Relaxed structures from a DFT study of NH2 adsorbed on Co/Si-terminated CoSi(100)

They can include metastable forms and reference structures, such as a clean host or a free molecule. Learned potentials proposed many of the starting structures, and made any amorphous part.

A slab (Co48H2NSi48), relaxed in rev-vdW-DF2 with the first 48 atoms held:
99
Lattice="12.4992 0 0 -3.1248 9.3744 0 0 0 22.5" pbc="T T F"
Co 0 2.219 6
Co 6.25 2.219 6
Co 3.125 5.344 6
Co 9.374 5.344 6
Co 0 8.469 6
Co 6.25 8.469 6
Si 0.983 0 6.055
Si 7.232 0 6.055
Si 4.107 3.125 6.055
Si 10.357 3.125 6.055
Si 0.983 6.25 6.055
Si 7.232 6.25 6.055
Si 4.687 0.58 6.874
Si 10.937 0.58 6.874
Co 2.468 1.562 6.929
Co 8.718 1.562 6.929
Si 1.562 3.704 6.874
Si 7.812 3.704 6.874
Co -0.657 4.687 6.929
Co 5.593 4.687 6.929
Si -1.562 6.829 6.874
Si 4.687 6.829 6.874
Co 2.468 7.812 6.929
Co 8.718 7.812 6.929
Co 4.687 2.468 8.21
Co 10.937 2.468 8.21
Co 1.562 5.593 8.21
Co 7.812 5.593 8.21
Co -1.562 8.718 8.21
Co 4.687 8.718 8.21
Si 0.58 1.562 8.264
Si 6.829 1.562 8.264
Si 3.704 4.687 8.264
Si 9.954 4.687 8.264
Si 0.58 7.812 8.264
Si 6.829 7.812 8.264
Co 5.344 0 9.139
Co 11.594 0 9.139
Si 3.125 0.983 9.084
Si 9.374 0.983 9.084
Co 2.219 3.125 9.139
Co 8.469 3.125 9.139
Si 0 4.107 9.084
Si 6.25 4.107 9.084
Co -0.906 6.25 9.139
Co 5.344 6.25 9.139
Si 3.125 7.232 9.084
Si 9.374 7.232 9.084
Co 0.014 2.217 10.419
Co 6.258 2.217 10.425
Co 3.136 5.347 10.428
Co 9.386 5.336 10.423
Co 0.012 8.464 10.426
Co 6.268 8.473 10.43
Si 7.24 0 10.492
Si 4.105 3.132 10.49
Si 10.353 3.118 10.497
Si 0.983 6.25 10.496
Si 7.234 6.243 10.488
Si -2.14 9.372 10.492
Si 4.686 0.571 11.299
Si 10.963 0.568 11.289
Co 2.482 1.536 11.309
Si 1.567 3.696 11.301
Si 7.817 3.693 11.318
Co -0.644 4.655 11.315
Co 5.604 4.675 11.309
Si -1.555 6.813 11.3
Si 4.695 6.832 11.308
Co 2.49 7.791 11.312
Co 8.737 7.774 11.306
Co 8.74 1.542 11.362
Co 4.721 2.503 12.604
Co 10.972 2.47 12.607
Co 1.608 5.615 12.614
Co 7.852 5.608 12.606
Co -1.511 8.731 12.605
Co 4.743 8.756 12.62
Si 6.821 1.565 12.745
Si 0.611 1.549 12.848
Si 9.967 4.648 12.835
Si 3.735 4.683 12.848
Si 0.613 7.794 12.847
Si 6.867 7.794 12.85
Co 2.215 3.076 13.401
Co -0.916 6.186 13.403
Co 5.33 6.22 13.423
Co 2.212 9.335 13.404
Co 8.495 9.312 13.382
Si 3.223 0.948 13.47
Si 9.516 0.874 13.53
Co 8.391 3.126 13.521
Si 0.095 4.058 13.466
Si 6.308 4.103 13.494
Si 3.22 7.217 13.476
Si 9.475 7.179 13.461
N 8.823 1.732 14.976
H 8.01 1.334 15.455
H 9.507 2.062 15.663

A slab (Co48H2NSi48), relaxed in rev-vdW-DF2 with the first 48 atoms held:
99
Lattice="12.4992 0 0 -3.1248 9.3744 0 0 0 22.5" pbc="T T F"
Co 0 2.219 6
Co 6.25 2.219 6
Co 3.125 5.344 6
Co 9.374 5.344 6
Co 0 8.469 6
Co 6.25 8.469 6
Si 0.983 0 6.055
Si 7.232 0 6.055
Si 4.107 3.125 6.055
Si 10.357 3.125 6.055
Si 0.983 6.25 6.055
Si 7.232 6.25 6.055
Si 4.687 0.58 6.874
Si 10.937 0.58 6.874
Co 2.468 1.562 6.929
Co 8.718 1.562 6.929
Si 1.562 3.704 6.874
Si 7.812 3.704 6.874
Co -0.657 4.687 6.929
Co 5.593 4.687 6.929
Si -1.562 6.829 6.874
Si 4.687 6.829 6.874
Co 2.468 7.812 6.929
Co 8.718 7.812 6.929
Co 4.687 2.468 8.21
Co 10.937 2.468 8.21
Co 1.562 5.593 8.21
Co 7.812 5.593 8.21
Co -1.562 8.718 8.21
Co 4.687 8.718 8.21
Si 0.58 1.562 8.264
Si 6.829 1.562 8.264
Si 3.704 4.687 8.264
Si 9.954 4.687 8.264
Si 0.58 7.812 8.264
Si 6.829 7.812 8.264
Co 5.344 0 9.139
Co 11.594 0 9.139
Si 3.125 0.983 9.084
Si 9.374 0.983 9.084
Co 2.219 3.125 9.139
Co 8.469 3.125 9.139
Si 0 4.107 9.084
Si 6.25 4.107 9.084
Co -0.906 6.25 9.139
Co 5.344 6.25 9.139
Si 3.125 7.232 9.084
Si 9.374 7.232 9.084
Co 0.013 2.218 10.419
Co 6.263 2.218 10.428
Co 3.135 5.339 10.426
Co 9.384 5.341 10.428
Co 0.015 8.469 10.419
Co 6.26 8.467 10.427
Si 7.234 0.002 10.496
Si 4.108 3.125 10.486
Si 10.36 3.124 10.503
Si 0.983 6.244 10.484
Si 7.23 6.25 10.494
Si -2.138 9.371 10.485
Si 4.692 0.572 11.304
Si 10.94 0.579 11.302
Co 2.488 1.544 11.316
Co 8.747 1.54 11.314
Si 1.57 3.678 11.338
Si 7.818 3.697 11.306
Co -0.648 4.664 11.312
Co 5.604 4.66 11.313
Si -1.559 6.823 11.295
Si 4.688 6.819 11.303
Co 2.479 7.788 11.304
Co 8.73 7.791 11.306
Co 4.727 2.493 12.607
Co 11.019 2.516 12.641
Co 1.584 5.597 12.587
Co 7.852 5.618 12.612
Co -1.513 8.732 12.602
Co 4.731 8.738 12.613
Si 0.615 1.52 12.765
Si 6.861 1.552 12.838
Si 3.708 4.65 12.836
Si 6.855 7.795 12.846
Si 9.979 4.685 12.86
Si 0.62 7.795 12.854
Co 8.464 3.076 13.411
Co -0.917 6.225 13.399
Co 5.322 6.194 13.404
Co 2.22 9.325 13.398
Co 8.46 9.33 13.405
Si 3.232 0.928 13.496
Si 9.481 0.957 13.472
Co 2.23 3.003 13.503
Si 6.343 4.071 13.472
Si 3.202 7.184 13.465
Si 9.463 7.204 13.465
Si 0.034 4.125 13.564
N 0.999 3.532 15.008
H 0.622 2.761 15.567
H 1.371 4.265 15.618
